Relaxed surfaces of MnPt2Se6 (P-31m)

Miller indices refer to the conventional cell with roughly a = 6.3 Å, c = 6.1 Å. A slab's termination, or an adsorbate's site, needn't be the most stable one. Unless it was free, the lattice is the bulk crystal's, which may come from another functional.

A (0001) slab (4 Mn, 8 Pt and 24 Se atoms), relaxed in r2SCAN:
36
Lattice="6.3402 0 0 0 10.9808 0 0 0 22.9992" pbc="T T F"
Se 4.234 0 7.144
Se 1.046 1.821 7.143
Se 4.216 3.669 7.143
Se 1.064 5.49 7.144
Se 4.216 7.311 7.143
Se 1.046 9.16 7.143
Mn 6.335 0 8.49
Pt 3.165 1.83 8.497
Pt 6.335 3.66 8.497
Mn 3.164 5.49 8.49
Pt 6.335 7.321 8.497
Pt 3.165 9.151 8.497
Se 2.091 0 9.84
Se 5.285 1.817 9.842
Se 2.115 3.673 9.842
Se 5.261 5.49 9.84
Se 2.115 7.308 9.842
Se 5.285 9.164 9.842
Se 4.246 0 13.159
Se 1.052 1.817 13.157
Se 4.222 3.673 13.157
Se 1.076 5.49 13.159
Se 4.222 7.308 13.157
Se 1.052 9.164 13.157
Mn 0.003 0 14.51
Pt 3.173 1.83 14.503
Pt 0.002 3.66 14.503
Mn 3.173 5.49 14.51
Pt 0.002 7.321 14.503
Pt 3.173 9.151 14.503
Se 2.103 0 15.855
Se 5.291 1.821 15.856
Se 2.121 3.669 15.856
Se 5.273 5.49 15.855
Se 2.121 7.311 15.856
Se 5.291 9.16 15.856
